Relaxed point defects in Bi3NbO7 (C2221)

Each is one defect in a periodic cell, named by the atoms that it adds and removes. Nearby atoms may have rearranged, and its site needn't be the most stable one. Unless it was free, the lattice is the bulk crystal's, which may come from another functional.

One interstitial N atom (Bi18NNb6O42, charge -2, atomic moments summing to 0.8 μB), loosely relaxed in r2SCAN:
67
Lattice="3.9405 -5.4571 -7.6116 3.9405 5.4571 -7.6116 7.8811 0 7.6116" pbc="T T T"
Nb 11.752 -0.015 -11.398
Bi 7.507 0.072 -11.317
O 7.766 -1.192 -9.545
O 11.873 -0.603 -9.505
O 7.904 1.567 -9.524
Bi 6.035 2.838 -9.488
Bi 6.027 -2.727 -9.313
O 5.473 1.311 -7.956
O 10.201 1.241 -7.87
O 5.95 -4.425 -7.721
Bi 8.217 -0.064 -7.575
Nb 4.064 -0.024 -7.643
Nb 11.864 -0.029 -7.607
Bi 4.104 5.399 -7.549
O 6.254 4.074 -7.356
O 5.504 -1.421 -7.274
O 10.204 -1.304 -7.31
O 3.832 -3.866 -5.8
Bi 9.79 -2.912 -5.751
O 7.931 -1.639 -5.761
Bi 5.841 2.626 -5.769
Bi 5.976 -2.871 -5.667
O 4.014 0.517 -5.718
O 11.828 0.576 -5.701
Bi 9.933 2.695 -5.674
O 3.985 3.907 -5.666
O 7.903 1.37 -5.523
O 6.623 4.055 -4.259
O 2.59 -1.429 -4.192
O 10.487 -1.416 -4.177
O 5.517 -1.35 -4.103
O 13.478 -1.271 -4.124
O 9.509 4.196 -4.069
Nb 3.908 -0.079 -3.824
Bi 7.54 -0.004 -3.768
Nb 11.811 -0.039 -3.812
O 9.51 -4.147 -3.593
O 2.727 1.428 -3.486
O 6.628 -4.034 -3.362
O 5.612 1.13 -3.446
O 13.456 1.213 -3.442
O 10.645 1.439 -3.392
O 7.987 1.458 -2.064
O 11.725 -4.004 -1.882
Bi 10.005 -2.582 -1.883
O 3.91 -0.669 -1.898
O 11.851 -0.707 -1.909
Bi 9.816 2.795 -1.859
O 11.83 3.983 -1.878
Bi 5.793 -2.606 -1.74
Bi 5.956 2.543 -1.736
O 7.83 -1.422 -1.575
O 3.987 1.945 -0.876
O 9.182 -4.044 -0.35
O 10.535 1.344 -0.345
Nb 3.918 0.094 -0.017
Bi 8.079 0.078 0.048
N 5.986 0.93 -0.047
O 10.488 -1.453 0.277
O 5.017 -1.603 0.374
O 9.158 3.994 0.411
O 7.777 -1.408 1.701
Bi 9.729 -2.812 1.818
O 3.912 0.64 1.885
Bi 10.01 2.612 2.018
O 7.886 1.677 2.189
Bi 7.502 0.083 3.905

One interstitial N atom (Bi18NNb6O42, atomic moments summing to 0.7 μB), loosely relaxed in r2SCAN:
67
Lattice="3.9405 -5.4571 -7.6116 3.9405 5.4571 -7.6116 7.8811 0 7.6116" pbc="T T T"
Bi 7.5 -0.007 -11.415
O 7.861 -1.434 -9.854
Bi 5.999 2.818 -9.553
Bi 5.811 -2.616 -9.458
O 11.818 -0.601 -9.487
O 7.848 1.498 -9.466
O 6.081 -4.213 -7.884
O 10.189 1.259 -7.853
O 5.312 1.456 -7.948
Nb 4.049 -0.005 -7.574
Nb 11.869 -0.003 -7.606
Bi 8.209 0.063 -7.535
O 10.245 -1.258 -7.284
O 6.221 4.217 -7.305
O 13.189 -1.375 -7.213
O 5.511 -1.281 -7.234
O 7.915 1.542 -5.957
O 4.025 -3.883 -5.934
Bi 9.739 -2.821 -5.809
Bi 5.824 2.645 -5.792
Bi 6.064 -2.753 -5.669
O 3.97 0.617 -5.664
O 11.785 0.624 -5.669
O 3.952 3.977 -5.664
O 7.968 -1.421 -5.519
Bi 10.064 2.481 -5.488
O 2.724 -1.474 -4.167
O 10.635 -1.536 -4.187
O 6.682 3.958 -4.191
O 13.442 -1.267 -4.078
O 9.509 4.174 -4.069
O 5.573 -1.274 -4.046
Nb 3.889 0.023 -3.771
Nb 11.788 -0.041 -3.779
Nb 7.843 5.43 -3.809
Bi 7.485 -0.047 -3.696
O 9.474 -4.205 -3.495
O 13.368 1.269 -3.459
O 6.515 -4.104 -3.416
O 5.498 1.259 -3.417
O 10.406 1.338 -3.409
O 2.581 1.379 -3.39
O 7.84 -1.502 -2.102
O 11.73 3.936 -2.075
Bi 9.972 -2.645 -1.974
O 11.799 -3.935 -1.909
Bi 5.799 -2.725 -1.883
O 11.847 -0.63 -1.872
Bi 5.91 2.863 -1.915
O 3.939 -0.62 -1.841
Bi 9.695 2.781 -1.782
O 7.756 1.468 -1.597
O 9.117 -3.976 -0.363
O 4.58 1.986 -0.414
O 10.377 1.354 -0.245
Nb 3.824 0.156 -0.036
Bi 0.269 0.043 0.059
Bi 8.238 0.021 0.068
N 5.874 -0.27 0.197
O 10.478 -1.366 0.357
O 5.26 -1.429 0.476
O 7.903 1.517 1.668
Bi 9.818 -2.826 1.851
O 3.888 0.605 1.911
Bi 9.973 2.628 1.938
O 7.895 -1.571 1.975
Bi 7.488 -0.064 3.865

One interstitial N atom (Bi18NNb6O42, charge +2, atomic moments summing to 0.8 μB), loosely relaxed in r2SCAN:
67
Lattice="3.9405 -5.4571 -7.6116 3.9405 5.4571 -7.6116 7.8811 0 7.6116" pbc="T T T"
Bi 7.544 0.038 -11.402
Nb 11.593 0.107 -11.401
O 7.918 -1.446 -9.668
O 11.82 -0.662 -9.546
Bi 6.004 2.782 -9.541
Bi 5.836 -2.53 -9.442
O 7.822 1.467 -9.321
O 5.085 1.489 -8.011
O 10.156 1.186 -7.876
Bi 8.241 -0.164 -7.667
Nb 11.907 -0.094 -7.634
Nb 3.973 -0.019 -7.606
O 6.22 4.137 -7.391
O 5.35 -1.367 -7.262
O 10.273 -1.374 -7.319
O 7.824 1.379 -5.865
O 3.742 -3.769 -5.828
Bi 9.815 2.264 -5.825
Bi 5.823 2.659 -5.77
Bi 9.832 -2.929 -5.683
Bi 6.008 -2.829 -5.705
O 11.787 0.473 -5.721
O 3.971 0.581 -5.701
O 4.081 4.173 -5.662
O 7.906 -1.641 -5.615
O 9.439 4.227 -4.37
O 2.589 -1.363 -4.209
O 10.514 -1.491 -4.137
O 5.575 -1.325 -4.114
O 13.478 -1.311 -4.07
O 6.702 3.854 -4.144
Bi 7.524 -0.139 -3.824
Nb 3.979 -0.019 -3.807
Nb 11.792 -0.043 -3.797
O 13.408 1.26 -3.554
O 6.145 -4.249 -3.498
O 9.043 -3.991 -3.466
O 5.591 1.195 -3.487
O 2.652 1.373 -3.385
O 10.527 1.374 -3.447
O 11.825 -3.852 -2.044
Bi 9.846 -2.619 -1.971
Bi 6.077 2.791 -1.996
O 11.91 4.15 -1.969
O 7.839 -1.377 -1.927
O 3.971 -0.742 -1.927
O 11.851 -0.677 -1.888
O 7.967 1.572 -1.867
Bi 9.835 2.844 -1.91
Bi 5.692 -2.663 -1.775
O 5.292 1.291 -0.387
O 10.21 1.307 -0.351
O 9.07 -4 -0.347
O 2.341 1.225 -0.339
Bi 8.26 0.184 -0.095
Bi 0.38 -0.002 0.029
Nb 3.992 -0.049 -0.015
O 5.108 -1.628 0.332
O 10.165 -1.201 0.341
O 9.361 4.065 0.291
Bi 9.733 -2.827 1.845
O 3.834 0.541 1.886
O 8.1 1.667 1.875
Bi 10.065 2.707 1.91
O 7.362 -1.278 2.039
N 6.502 -0.508 2.744
Bi 8.382 0.212 3.997
